Relaxed point defects in YNb2O5N (P1)

Each is one defect in a periodic cell, named by the atoms that it adds and removes. Nearby atoms may have rearranged, and its site needn't be the most stable one. Unless it was free, the lattice is the bulk crystal's, which may come from another functional.

Y in place of one O atom (N16Nb32O79Y17, charge +4, atomic moments summing to 0.9 μB), loosely relaxed in r2SCAN:
144
Lattice="-0.1206 -11.3003 0.0096 10.4336 -5.6861 0.0119 0.0152 0.0048 14.8895" pbc="T T T"
Y 7.691 -8.719 0.013
Y 5.144 -5.743 0.008
O 9.345 -15.243 1.188
O 1.535 -10.48 1.228
O 6.8 -10.514 1.229
O 4.154 -9.572 1.226
O 9.444 -9.582 1.17
O 8.861 -6.86 1.247
O 1.612 -4.856 1.224
O 6.837 -4.864 1.207
O 4.22 -3.927 1.191
O 6.131 -13.191 1.276
O 3.566 -12.478 1.257
O 8.812 -12.53 1.257
O 6.177 -7.552 1.292
O 0.94 -7.53 1.295
O 3.608 -6.86 1.298
O 1.034 -1.852 1.29
Nb 9.9 -13.986 2.421
Nb 4.742 -8.294 2.426
Nb 9.998 -8.308 2.395
Nb 4.81 -2.663 2.405
Nb 7.418 -11.8 2.481
Nb 2.171 -11.743 2.477
Nb 2.212 -6.096 2.526
Nb 7.462 -6.11 2.508
N 8.276 -13.547 3.525
N 8.37 -7.872 3.487
N 3.188 -2.184 3.488
O 0.574 -0.836 3.539
O 5.676 -12.149 3.554
N 3.132 -7.835 3.601
O 0.499 -6.495 3.573
O 5.717 -6.492 3.579
O 0.545 -3.662 3.696
N 8.336 -10.713 3.755
O 0.457 -9.313 3.766
O 5.7 -9.321 3.796
N 8.389 -5.061 3.77
O 5.747 -3.684 3.76
N 3.051 -10.689 3.867
N 3.107 -5.055 3.856
Nb 2.181 -9.003 4.73
Nb 7.492 -8.994 4.722
Nb 2.237 -3.234 4.731
Nb 7.339 -14.633 4.793
Nb 4.722 -11.157 4.909
Nb 9.911 -11.175 4.909
Nb 9.998 -5.557 4.924
Nb 4.7 -5.595 4.985
O 6.229 -10.453 5.994
O 6.882 -7.672 6.001
O 6.155 -4.788 6.012
O 0.879 -4.613 5.98
O 3.657 -3.961 6.019
O 8.705 -15.424 6.066
O 6.794 -13.401 6.125
O 9.406 -12.455 6.145
O 0.874 -10.433 6.05
O 8.797 -9.733 6.053
O 9.4 -6.799 6.141
O 1.629 -2.047 6.085
O 4.15 -12.381 6.154
O 3.599 -9.602 6.185
O 1.524 -7.851 6.188
O 4.031 -6.737 6.365
Y 5.543 -8.723 7.251
Y 2.385 -5.343 7.286
Y 10.126 -14.327 7.355
Y 2.336 -11.645 7.363
Y 7.676 -11.611 7.417
Y 10.3 -8.563 7.355
Y 7.626 -5.906 7.365
Y 5.198 -2.896 7.369
Y 2.731 -8.294 7.885
O 8.541 -7.721 8.65
O 9.026 -16.032 8.707
O 8.657 -13.335 8.704
N 5.987 -12.518 8.737
N 5.732 -6.895 8.652
N 1.178 -6.794 8.681
O 3.461 -1.973 8.663
N 0.776 -1.182 8.652
O 9.222 -10.48 8.786
N 6.664 -9.837 8.786
O 3.91 -4.665 8.784
N 6.586 -4.143 8.752
N 1.318 -4 8.824
O 3.939 -10.131 8.859
N 1.374 -9.76 8.891
Nb 0.073 -11.174 9.729
Nb 7.84 -14.642 9.776
Nb 5.514 -11.171 9.811
Nb 8.047 -9.05 9.834
Nb 0.34 -5.568 9.773
Nb 5.43 -5.517 9.783
Nb 2.753 -3.245 9.814
Nb 2.689 -9.662 10.503
O 7.144 -5.205 11.023
O 9.557 -15.006 11.086
O 7.139 -10.872 11.082
O 9.71 -9.405 11.099
O 1.924 -5.184 11.073
O 4.451 -3.669 11.093
O 4.55 -9.375 11.19
O 7.067 -13.667 11.324
O 4.444 -12.176 11.322
O 9.77 -12.218 11.34
O 1.507 -11.012 11.256
O 1.953 -8.111 11.346
O 7.156 -8.018 11.311
O 9.704 -6.616 11.287
O 4.516 -6.531 11.345
O 1.943 -2.34 11.369
Nb 5.365 -14 12.338
Nb 8.068 -11.84 12.419
Nb 0.099 -8.339 12.353
Nb 5.478 -8.269 12.423
Nb 8.105 -6.168 12.354
Nb 2.858 -6.148 12.422
Nb 0.203 -2.689 12.376
Nb 2.836 -11.916 12.511
O 9.142 -13.303 13.539
O 6.553 -12.549 13.501
O 9.211 -7.633 13.527
O 1.364 -6.907 13.481
O 6.631 -6.883 13.524
O 3.931 -13.277 13.563
O 8.611 -10.57 13.629
O 0.721 -9.566 13.603
O 6 -9.567 13.64
O 3.989 -7.587 13.562
O 3.413 -4.88 13.626
O 8.669 -4.904 13.581
O 0.794 -3.96 13.597
O 6.035 -3.959 13.571
O 1.406 -1.291 13.573
O 3.321 -10.552 13.656
Y 7.605 -14.407 14.875
Y 5.137 -11.369 14.894
Y 10.378 -11.415 14.893
Y 2.427 -8.696 14.884
Y 10.404 -5.752 14.869
Y 2.479 -3.076 14.888

Y in place of one N atom (N15Nb32O80Y17, charge +2, atomic moments summing to 1.8 μB), loosely relaxed in r2SCAN:
144
Lattice="-0.1206 -11.3003 0.0096 10.4336 -5.6861 0.0119 0.0152 0.0048 14.8895" pbc="T T T"
Y 7.585 -14.414 0.019
Y 2.483 -8.783 0.069
O 9.36 -15.277 1.191
O 6.818 -10.55 1.227
O 9.423 -9.627 1.202
O 1.613 -4.885 1.208
O 6.847 -4.911 1.202
O 4.213 -3.948 1.18
O 6.139 -13.231 1.303
O 3.589 -12.51 1.283
O 8.84 -12.544 1.298
O 1.531 -10.54 1.25
O 4.194 -9.632 1.261
O 0.958 -7.585 1.306
O 6.19 -7.603 1.28
O 3.623 -6.915 1.287
O 8.865 -6.928 1.254
O 1.01 -1.926 1.26
Nb 9.925 -14.029 2.438
Nb 10.003 -8.365 2.424
Nb 4.775 -2.68 2.394
Nb 2.203 -11.78 2.521
Nb 7.428 -11.799 2.51
Nb 4.767 -8.343 2.464
Nb 7.475 -6.173 2.48
Nb 2.227 -6.14 2.496
N 8.285 -13.588 3.538
N 8.383 -7.907 3.548
O 0.506 -6.511 3.55
O 5.745 -6.545 3.533
N 3.159 -2.256 3.519
O 0.575 -0.891 3.507
O 5.692 -12.181 3.57
N 3.129 -7.897 3.579
N 8.391 -5.083 3.728
N 3.077 -10.719 3.838
N 8.336 -10.741 3.808
O 5.736 -9.354 3.811
O 0.454 -9.3 3.838
N 3.135 -5.084 3.8
O 0.531 -3.694 3.77
O 5.736 -3.711 3.759
Nb 7.309 -14.637 4.794
Nb 7.481 -8.989 4.845
Nb 9.965 -5.635 4.848
Nb 2.255 -3.329 4.811
Nb 4.733 -11.177 4.932
Nb 9.962 -11.191 4.906
Nb 2.215 -8.958 4.861
Nb 4.762 -5.555 4.894
O 8.65 -15.535 6.029
O 0.87 -10.481 6.009
O 6.188 -10.439 6.047
O 0.992 -4.766 6.003
O 6.177 -4.78 6.003
O 9.42 -12.476 6.138
O 8.851 -9.754 6.092
O 3.575 -9.744 6.115
O 6.787 -7.75 6.105
O 9.402 -6.865 6.09
O 3.634 -4.096 6.09
O 1.648 -2.081 6.098
O 6.81 -13.41 6.15
O 4.173 -12.451 6.157
O 1.566 -7.745 6.218
O 4.189 -6.794 6.16
Y 10.18 -14.478 7.041
Y 2.379 -11.638 7.34
Y 5.124 -8.617 7.334
Y 2.544 -5.77 7.326
Y 7.734 -11.561 7.435
Y 10.368 -8.601 7.381
Y 7.654 -5.957 7.369
Y 5.167 -2.946 7.376
O 8.937 -13.372 8.626
O 8.616 -7.675 8.571
N 6.456 -9.888 8.729
N 1.387 -4.172 8.689
N 6.564 -4.183 8.685
O 3.477 -2.043 8.656
N 0.787 -1.062 8.664
O 8.962 -16.038 8.795
O 3.861 -10.508 8.782
O 3.021 -7.581 8.828
N 5.985 -6.964 8.754
O 3.97 -4.806 8.817
N 6.308 -12.743 8.935
O 9.096 -10.289 8.858
N 1.128 -9.467 8.864
Nb 7.696 -14.546 9.689
Nb 7.799 -8.899 9.695
Y 0.347 -7.395 9.747
Nb 5.506 -11.317 9.79
Nb 0.1 -11.061 9.77
Nb 2.798 -9.166 9.814
Nb 5.52 -5.586 9.823
Nb 2.811 -3.352 9.845
Nb 0.246 -4.54 10.272
O 9.716 -14.685 11.018
O 1.892 -10.769 11.023
O 7.248 -5.108 10.995
O 7.009 -10.833 11.109
O 4.446 -9.363 11.108
O 1.991 -5.227 11.1
O 4.543 -3.675 11.081
O 9.224 -9.128 11.192
O 1.818 -8.023 11.326
O 6.992 -7.887 11.264
O 7.117 -13.672 11.388
O 4.514 -12.163 11.37
O 9.769 -11.988 11.389
O 4.541 -6.53 11.384
O 9.835 -6.439 11.36
O 2.188 -2.221 11.392
Nb 0.321 -2.587 12.247
Nb 5.356 -13.995 12.4
Nb 2.818 -11.782 12.384
Nb 8.027 -11.793 12.399
Nb 5.418 -8.352 12.376
Nb 2.888 -6.223 12.423
Nb 8.111 -6.167 12.412
Nb 0.16 -8.373 12.601
O 6.584 -12.577 13.541
O 9.19 -7.563 13.504
O 6.611 -6.874 13.516
O 1.48 -1.228 13.514
O 9.153 -13.263 13.596
O 3.962 -13.237 13.574
O 6.028 -9.599 13.611
O 3.987 -7.65 13.575
O 1.356 -6.97 13.552
O 8.694 -4.836 13.56
O 6.033 -3.977 13.619
O 0.754 -3.878 13.567
O 8.588 -10.577 13.658
O 3.397 -10.545 13.662
O 0.8 -9.71 13.662
O 3.394 -4.932 13.656
Y 2.48 -3.077 14.813
Y 5.139 -11.408 14.878
Y 10.36 -11.388 14.892
Y 7.727 -8.723 14.853
Y 5.157 -5.775 14.889
Y 10.415 -5.841 14.885

Y in place of one N atom (N15Nb32O80Y17, charge +4), loosely relaxed in r2SCAN:
144
Lattice="-0.1206 -11.3003 0.0096 10.4336 -5.6861 0.0119 0.0152 0.0048 14.8895" pbc="T T T"
Y 7.589 -14.414 0.044
Y 5.117 -11.403 0.026
Y 10.326 -11.407 0.022
Y 5.133 -5.771 0.021
Y 10.401 -5.833 0.019
Y 2.473 -8.78 0.093
O 9.367 -15.277 1.197
O 6.826 -10.545 1.234
O 9.43 -9.63 1.203
O 1.609 -4.881 1.188
O 6.842 -4.906 1.209
O 4.196 -3.945 1.166
O 0.999 -1.924 1.244
O 6.125 -13.224 1.298
O 8.825 -12.555 1.285
O 3.569 -12.528 1.269
O 1.536 -10.537 1.257
O 4.191 -9.631 1.265
O 0.949 -7.569 1.301
O 6.18 -7.594 1.281
O 3.612 -6.916 1.284
O 8.863 -6.936 1.255
Nb 9.932 -14.028 2.445
Nb 10.005 -8.37 2.433
Nb 4.775 -2.685 2.388
Nb 2.208 -11.779 2.529
Nb 7.435 -11.792 2.524
Nb 4.769 -8.342 2.473
Nb 7.483 -6.174 2.481
Nb 2.227 -6.127 2.495
N 8.289 -13.583 3.526
N 8.386 -7.912 3.545
O 5.754 -6.547 3.536
N 3.173 -2.246 3.531
O 0.585 -0.9 3.502
O 5.699 -12.181 3.565
N 3.133 -7.881 3.584
O 0.515 -6.502 3.555
N 8.407 -5.079 3.718
N 3.085 -10.707 3.836
N 8.351 -10.739 3.822
O 5.745 -9.35 3.813
O 0.463 -9.294 3.846
N 3.142 -5.073 3.8
O 0.542 -3.696 3.79
O 5.738 -3.716 3.755
Nb 7.324 -14.646 4.773
Nb 9.98 -5.635 4.842
Nb 2.268 -3.321 4.817
Nb 4.744 -11.174 4.926
Nb 9.982 -11.172 4.914
Nb 2.225 -8.952 4.86
Nb 7.484 -8.983 4.859
Nb 4.774 -5.547 4.879
O 8.654 -15.547 6.022
O 0.876 -10.479 6.009
O 6.196 -10.435 6.04
O 6.182 -4.77 6
O 6.845 -13.408 6.135
O 9.44 -12.466 6.136
O 3.576 -9.751 6.121
O 8.851 -9.752 6.113
O 6.788 -7.742 6.117
O 9.419 -6.874 6.075
O 0.992 -4.746 6.071
O 3.635 -4.108 6.106
O 1.66 -2.08 6.112
O 4.189 -12.451 6.154
O 1.585 -7.736 6.232
O 4.209 -6.785 6.165
Y 10.178 -14.472 7.019
Y 2.386 -11.631 7.313
Y 5.11 -8.611 7.332
Y 2.569 -5.804 7.297
Y 5.217 -2.951 7.316
Y 7.745 -11.553 7.415
Y 10.374 -8.589 7.385
Y 7.682 -5.953 7.351
O 8.662 -7.642 8.546
O 8.952 -13.359 8.626
O 3.503 -2.112 8.626
N 6.458 -9.892 8.707
N 6.549 -4.209 8.689
N 0.816 -1.061 8.676
O 8.967 -16.018 8.789
O 3.861 -10.566 8.803
O 3.139 -7.648 8.789
N 6.331 -12.759 8.929
O 9.081 -10.223 8.912
N 1.143 -9.45 8.863
N 6.111 -7.062 8.86
O 3.959 -4.863 8.852
N 1.324 -4.183 8.867
Nb 7.684 -14.537 9.673
Nb 7.693 -8.77 9.655
Y 0.369 -7.433 9.724
Nb 5.537 -11.326 9.785
Nb 0.106 -11.053 9.762
Nb 2.828 -9.194 9.809
Nb 5.549 -5.625 9.836
Nb 2.849 -3.362 9.818
Nb 0.093 -4.584 10.37
O 9.726 -14.665 10.997
O 1.889 -10.79 11.025
O 7.217 -5.099 11.012
O 7.022 -10.823 11.111
O 4.466 -9.385 11.116
O 1.887 -5.308 11.06
O 4.505 -3.714 11.092
O 9.21 -9.047 11.162
O 4.517 -12.189 11.34
O 9.766 -11.971 11.344
O 1.832 -8.039 11.313
O 6.986 -7.873 11.316
O 2.172 -2.258 11.336
O 7.099 -13.682 11.385
O 4.514 -6.542 11.372
O 9.816 -6.401 11.36
Nb 0.309 -2.508 12.241
Nb 5.346 -14.02 12.391
Nb 2.848 -11.779 12.374
Nb 7.976 -11.801 12.426
Nb 5.401 -8.359 12.399
Nb 2.868 -6.233 12.418
Nb 8.087 -6.143 12.441
Nb 0.165 -8.386 12.603
O 3.935 -13.261 13.539
O 6.552 -12.563 13.536
O 9.193 -7.541 13.505
O 1.334 -6.962 13.534
O 6.599 -6.86 13.534
O 0.714 -3.858 13.471
O 1.467 -1.214 13.471
O 9.14 -13.259 13.558
O 8.581 -10.573 13.641
O 3.401 -10.547 13.645
O 6.017 -9.595 13.634
O 3.95 -7.644 13.561
O 3.355 -4.928 13.609
O 8.691 -4.816 13.571
O 6.025 -3.974 13.624
O 0.798 -9.711 13.668
Y 2.466 -3.067 14.822
Y 7.724 -8.72 14.877

Y in place of one N atom (N15Nb32O80Y17, charge +6), loosely relaxed in r2SCAN:
144
Lattice="-0.1206 -11.3003 0.0096 10.4336 -5.6861 0.0119 0.0152 0.0048 14.8895" pbc="T T T"
Y 10.316 -11.411 0.033
Y 5.117 -5.764 0.031
Y 2.486 -3.095 0.007
Y 7.591 -14.391 0.061
Y 5.13 -11.385 0.065
Y 2.465 -8.744 0.102
Y 7.668 -8.725 0.054
Y 10.383 -5.75 0.116
O 9.358 -15.252 1.22
O 3.558 -12.553 1.234
O 6.822 -10.531 1.249
O 9.428 -9.62 1.2
O 1.608 -4.876 1.196
O 6.84 -4.893 1.214
O 4.217 -3.955 1.181
O 0.99 -1.904 1.234
O 6.118 -13.201 1.282
O 8.81 -12.551 1.282
O 1.555 -10.51 1.27
O 4.186 -9.622 1.253
O 0.938 -7.552 1.293
O 6.163 -7.576 1.295
O 3.6 -6.919 1.28
O 8.85 -6.924 1.278
Nb 10.008 -8.365 2.438
Nb 4.807 -2.688 2.403
Nb 9.939 -14.003 2.47
Nb 2.221 -11.783 2.519
Nb 7.442 -11.789 2.539
Nb 4.762 -8.348 2.486
Nb 7.469 -6.161 2.492
Nb 2.233 -6.124 2.501
N 8.292 -13.568 3.536
N 3.202 -2.241 3.516
O 0.599 -0.895 3.491
O 5.706 -12.197 3.56
N 3.131 -7.88 3.587
N 8.394 -7.907 3.553
O 5.758 -6.563 3.557
O 0.519 -6.508 3.55
N 8.418 -5.072 3.722
N 3.091 -10.707 3.827
N 8.362 -10.73 3.82
O 5.754 -9.357 3.807
N 3.159 -5.079 3.806
O 0.562 -3.693 3.781
O 5.755 -3.735 3.763
O 0.462 -9.294 3.853
Nb 7.345 -14.669 4.77
Nb 9.996 -5.633 4.834
Nb 2.295 -3.329 4.794
Nb 4.737 -11.19 4.917
Nb 9.989 -11.173 4.91
Nb 2.227 -8.962 4.858
Nb 7.492 -8.983 4.856
Nb 4.787 -5.562 4.901
O 8.665 -15.562 6.038
O 0.89 -10.485 6.004
O 6.187 -10.438 6.028
O 6.199 -4.786 6.015
O 6.852 -13.425 6.133
O 9.457 -12.485 6.114
O 3.576 -9.764 6.12
O 8.852 -9.77 6.119
O 6.802 -7.75 6.132
O 9.432 -6.878 6.064
O 0.997 -4.734 6.057
O 3.644 -4.118 6.105
O 1.699 -2.07 6.085
O 4.2 -12.456 6.159
O 1.595 -7.745 6.237
O 4.225 -6.801 6.195
Y 10.196 -14.487 7.029
Y 2.392 -11.623 7.317
Y 7.729 -11.605 7.335
Y 5.126 -8.65 7.29
Y 2.547 -5.827 7.263
Y 5.233 -2.965 7.298
Y -0.009 -2.891 7.289
Y 7.717 -5.972 7.353
O 8.688 -7.752 8.507
O 9.007 -13.383 8.633
O 3.516 -2.117 8.631
N 6.508 -9.903 8.662
N 6.557 -4.221 8.706
N 0.794 -1.072 8.653
O 8.954 -16.049 8.829
O 3.908 -10.559 8.795
O 3.95 -4.9 8.824
N 1.324 -4.201 8.84
N 6.362 -12.761 8.919
O 9.138 -10.458 8.892
N 1.162 -9.513 8.881
O 3.006 -7.621 8.877
N 6.163 -7.124 8.944
Nb 7.557 -8.656 9.645
Nb 7.717 -14.509 9.661
Y 0.489 -7.462 9.728
Nb 5.589 -11.316 9.774
Nb 0.113 -11.081 9.774
Nb 2.853 -9.235 9.835
Nb 5.519 -5.604 9.818
Nb 2.855 -3.372 9.789
Nb -0.036 -4.598 10.238
O 9.741 -14.654 10.993
O 1.92 -10.864 11.016
O 1.745 -5.418 11.011
O 7.067 -10.749 11.089
O 4.54 -9.354 11.088
O 9.491 -8.867 11.073
O 7.119 -5.044 11.065
O 4.475 -3.728 11.057
O 9.708 -11.933 11.228
O 1.864 -2.469 11.229
O 4.51 -12.202 11.296
O 7.097 -13.661 11.369
O 1.846 -8.117 11.362
O 7.071 -7.861 11.4
O 4.516 -6.514 11.366
O 9.75 -6.316 11.436
Nb 5.35 -14.035 12.361
Nb 2.9 -11.786 12.383
Nb 7.953 -11.791 12.421
Nb 5.405 -8.328 12.434
Nb 2.835 -6.221 12.385
Nb 8.031 -6.037 12.436
Nb 0.232 -2.375 12.527
Nb 0.158 -8.406 12.617
O 3.861 -13.319 13.453
O 9.124 -13.223 13.526
O 6.494 -12.532 13.494
O 3.923 -7.63 13.538
O 1.308 -6.954 13.516
O 0.7 -3.854 13.522
O 1.457 -1.163 13.49
O 3.437 -10.535 13.587
O 8.578 -10.542 13.603
O 9.172 -7.496 13.608
O 6.589 -6.836 13.553
O 3.322 -4.924 13.581
O 8.69 -4.765 13.601
O 6.016 -3.958 13.616
O 0.803 -9.717 13.691
O 6 -9.572 13.66

Y in place of one N atom (N15Nb32O80Y17, charge -2), loosely relaxed in r2SCAN:
144
Lattice="-0.1206 -11.3003 0.0096 10.4336 -5.6861 0.0119 0.0152 0.0048 14.8895" pbc="T T T"
Y 7.596 -14.4 0.036
Y 2.448 -8.701 0.019
Y 7.717 -8.748 0.039
Y 5.135 -5.779 0.017
Y -0.06 -5.716 0.038
O 3.625 -12.57 1.09
O 9.301 -15.271 1.244
O 6.147 -13.232 1.237
O 8.821 -12.523 1.227
O 6.835 -10.505 1.175
O 1.437 -10.347 1.171
O 4.141 -9.697 1.224
O 3.613 -6.935 1.219
O 8.89 -6.895 1.244
O 1.648 -4.866 1.216
O 6.835 -4.934 1.176
O 4.248 -3.957 1.183
O 1.004 -1.859 1.217
O 9.474 -9.585 1.264
O 6.17 -7.635 1.282
O 0.932 -7.524 1.267
Nb 2.152 -11.806 2.135
Nb 4.757 -2.655 2.442
Nb 9.91 -13.973 2.465
Nb 7.432 -11.801 2.489
Nb 4.743 -8.449 2.524
Nb 9.999 -8.259 2.49
Nb 2.268 -6.176 2.482
Nb 7.389 -6.246 2.453
O 5.645 -12.16 3.35
N 8.244 -13.531 3.438
N 3.076 -7.985 3.428
N 3.057 -2.218 3.436
N 8.314 -7.926 3.484
O 5.587 -6.618 3.5
O 0.496 -6.472 3.543
O 0.513 -0.695 3.48
N 3.174 -5.113 3.781
O 0.469 -3.669 3.822
O 5.685 -3.667 3.804
N 8.227 -10.765 3.898
O 5.736 -9.447 3.888
O 0.425 -9.23 3.894
N 7.98 -5.165 3.907
Nb 7.47 -14.694 4.782
Nb 2.271 -3.473 4.803
Nb 9.706 -16.545 4.855
Y 2.289 -11.811 4.883
Nb 9.935 -11.177 4.923
Nb 2.227 -8.869 4.894
Nb 7.48 -8.946 4.88
Nb 4.846 -5.482 4.917
Nb 5.244 -11.434 5.116
O 3.666 -9.884 5.778
O 6.524 -13.029 5.888
O 0.975 -4.783 6.039
O 9.359 -12.447 6.14
O 0.985 -10.409 6.126
O 8.901 -9.668 6.085
O 6.812 -7.609 6.07
O 4.18 -6.791 6.082
O 9.435 -6.637 6.097
O 6.212 -4.65 6.097
O 3.647 -4.103 6.105
O 1.542 -7.672 6.232
O 1.646 -2.112 6.198
O 8.713 -15.273 6.254
O 4.018 -12.403 6.259
O 6.3 -10.228 6.26
Y 5.144 -8.532 7.319
Y 10.381 -8.513 7.346
Y 5.199 -2.85 7.298
Y 7.7 -11.554 7.44
Y -0.075 -8.573 7.411
Y 2.444 -5.907 7.382
Y 7.716 -5.882 7.368
Y 2.375 -11.588 7.743
O 8.599 -13.374 8.641
O 3.414 -7.725 8.593
O 8.632 -7.707 8.607
N 5.992 -12.438 8.698
N 6.014 -6.81 8.668
O 3.514 -2.089 8.713
O 3.888 -10.389 8.83
O 9.107 -10.439 8.835
N 0.797 -6.84 8.774
O 3.878 -4.838 8.842
N 1.323 -4.068 8.774
N 6.545 -4.043 8.797
N 0.789 -1.194 8.845
O 9.033 -16.107 8.865
N 1.287 -9.746 8.865
N 6.501 -9.67 8.864
Nb 7.873 -14.649 9.773
Nb 5.471 -11.153 9.827
Nb 7.97 -8.976 9.776
Nb 2.717 -8.944 9.792
Nb 0.262 -5.488 9.808
Nb 5.5 -5.512 9.782
Nb 2.745 -3.386 9.795
Nb 0.149 -11.127 9.893
O 9.615 -14.956 11.114
O 1.874 -10.829 11.115
O 7.144 -10.834 11.096
O 4.409 -9.306 11.112
O 9.674 -9.305 11.122
O 1.944 -5.164 11.078
O 7.191 -5.183 11.064
O 4.495 -3.688 11.091
O 7.09 -13.639 11.318
O 1.912 -7.963 11.34
O 7.145 -7.973 11.332
O 1.953 -2.358 11.341
O 4.505 -12.155 11.371
O 9.75 -12.159 11.4
O 4.553 -6.525 11.356
O 9.78 -6.52 11.43
Nb 5.365 -13.999 12.338
Nb 2.815 -11.82 12.427
Nb 8.061 -11.823 12.431
Nb 0.162 -8.293 12.364
Nb 5.429 -8.336 12.35
Nb 2.869 -6.182 12.395
Nb 8.067 -6.178 12.42
Nb 0.231 -2.652 12.37
O 3.898 -13.321 13.479
O 9.156 -13.298 13.548
O 6.57 -12.556 13.509
O 3.988 -7.626 13.524
O 1.38 -6.868 13.525
O 6.61 -6.899 13.54
O 1.43 -1.212 13.52
O 3.384 -10.553 13.641
O 0.747 -9.565 13.58
O 6.025 -9.592 13.583
O 9.218 -7.622 13.559
O 3.42 -4.914 13.624
O 8.642 -4.893 13.62
O 6.046 -3.958 13.578
O 0.802 -3.921 13.611
O 8.628 -10.563 13.658
Y 5.189 -11.384 14.888
Y 10.357 -5.715 14.863
Y 2.543 -3.112 14.862

Y in place of one N atom (N15Nb32O80Y17, charge +3, atomic moments summing to 0.9 μB), loosely relaxed in r2SCAN:
144
Lattice="-0.1206 -11.3003 0.0096 10.4336 -5.6861 0.0119 0.0152 0.0048 14.8895" pbc="T T T"
Y 7.583 -14.414 0.033
Y 2.481 -8.78 0.084
O 9.362 -15.278 1.196
O 6.82 -10.548 1.235
O 9.429 -9.627 1.202
O 1.607 -4.884 1.194
O 6.834 -4.907 1.207
O 4.195 -3.946 1.169
O 1.005 -1.927 1.247
O 6.129 -13.23 1.306
O 8.83 -12.55 1.294
O 3.579 -12.52 1.277
O 1.534 -10.539 1.256
O 4.191 -9.632 1.267
O 0.953 -7.577 1.302
O 6.183 -7.599 1.288
O 3.614 -6.916 1.289
O 8.862 -6.93 1.253
Nb 9.928 -14.028 2.44
Nb 10.004 -8.364 2.428
Nb 4.77 -2.687 2.39
Nb 2.209 -11.779 2.525
Nb 7.428 -11.797 2.522
Nb 4.767 -8.343 2.472
Nb 7.475 -6.171 2.477
Nb 2.226 -6.13 2.495
N 8.289 -13.584 3.534
N 8.382 -7.91 3.542
O 0.509 -6.503 3.549
O 5.751 -6.545 3.542
N 3.166 -2.251 3.527
O 0.578 -0.892 3.499
O 5.694 -12.182 3.573
N 3.13 -7.886 3.587
N 8.397 -5.08 3.721
N 3.08 -10.713 3.841
N 8.339 -10.738 3.814
O 5.737 -9.351 3.815
O 0.459 -9.295 3.844
N 3.14 -5.077 3.801
O 0.538 -3.691 3.78
O 5.734 -3.714 3.758
Nb 7.316 -14.64 4.781
Nb 9.976 -5.622 4.837
Nb 2.263 -3.326 4.817
Nb 4.739 -11.175 4.934
Nb 9.97 -11.176 4.906
Nb 2.222 -8.954 4.864
Nb 7.478 -8.978 4.852
Nb 4.768 -5.551 4.891
O 8.656 -15.533 6.023
O 0.875 -10.474 6.011
O 6.193 -10.434 6.045
O 0.992 -4.751 6.037
O 6.183 -4.773 6.002
O 6.826 -13.408 6.142
O 9.429 -12.467 6.13
O 3.579 -9.745 6.123
O 8.855 -9.743 6.086
O 6.787 -7.743 6.122
O 9.413 -6.861 6.071
O 3.633 -4.105 6.105
O 1.662 -2.073 6.102
O 4.186 -12.449 6.164
O 1.58 -7.737 6.23
O 4.205 -6.784 6.177
Y 10.18 -14.467 7.035
Y 2.385 -11.628 7.329
Y 5.112 -8.609 7.346
Y 2.547 -5.793 7.321
Y 5.199 -2.954 7.344
Y 7.738 -11.554 7.414
Y 10.367 -8.577 7.364
Y 7.682 -5.947 7.358
O 8.937 -13.362 8.622
O 8.669 -7.625 8.557
O 3.5 -2.095 8.648
N 6.461 -9.887 8.72
N 6.556 -4.21 8.69
N 0.81 -1.056 8.669
O 8.972 -16.013 8.787
O 3.868 -10.558 8.804
O 9.074 -10.202 8.815
O 3.148 -7.648 8.793
O 3.973 -4.855 8.849
N 1.374 -4.155 8.759
N 6.329 -12.758 8.935
N 1.152 -9.465 8.86
N 6.119 -7.061 8.87
Nb 7.684 -14.531 9.677
Nb 7.714 -8.768 9.664
Nb 5.539 -11.32 9.797
Nb 0.105 -11.055 9.765
Nb 2.827 -9.192 9.812
Y 0.348 -7.445 9.759
Nb 5.547 -5.621 9.842
Nb 2.835 -3.358 9.839
Nb 0.126 -4.608 10.201
O 9.704 -14.689 11.027
O 1.889 -10.79 11.026
O 7.219 -5.108 11.017
O 7.004 -10.82 11.122
O 4.465 -9.376 11.121
O 1.934 -5.255 11.063
O 4.526 -3.696 11.087
O 9.229 -9.097 11.154
O 1.828 -8.046 11.326
O 7.002 -7.88 11.327
O 7.105 -13.676 11.388
O 4.512 -12.178 11.352
O 9.738 -11.977 11.357
O 4.525 -6.535 11.38
O 9.822 -6.423 11.357
O 2.184 -2.248 11.356
Nb 0.306 -2.559 12.224
Nb 5.354 -14.007 12.4
Nb 2.834 -11.782 12.38
Nb 8.006 -11.793 12.411
Nb 5.4 -8.353 12.407
Nb 2.854 -6.218 12.399
Nb 8.099 -6.159 12.438
Nb 0.157 -8.389 12.613
O 6.563 -12.579 13.542
O 9.193 -7.557 13.502
O 1.335 -6.961 13.534
O 6.606 -6.865 13.542
O 0.73 -3.876 13.484
O 1.464 -1.227 13.475
O 3.942 -13.254 13.553
O 9.145 -13.259 13.585
O 6.015 -9.596 13.639
O 3.965 -7.638 13.573
O 3.364 -4.93 13.628
O 8.695 -4.827 13.573
O 6.026 -3.979 13.623
O 8.58 -10.575 13.658
O 3.397 -10.549 13.655
O 0.802 -9.714 13.676
Y 2.468 -3.078 14.805
Y 5.139 -11.407 14.899
Y 10.344 -11.401 14.905
Y 7.724 -8.721 14.869
Y 5.137 -5.769 14.893
Y 10.419 -5.841 14.896
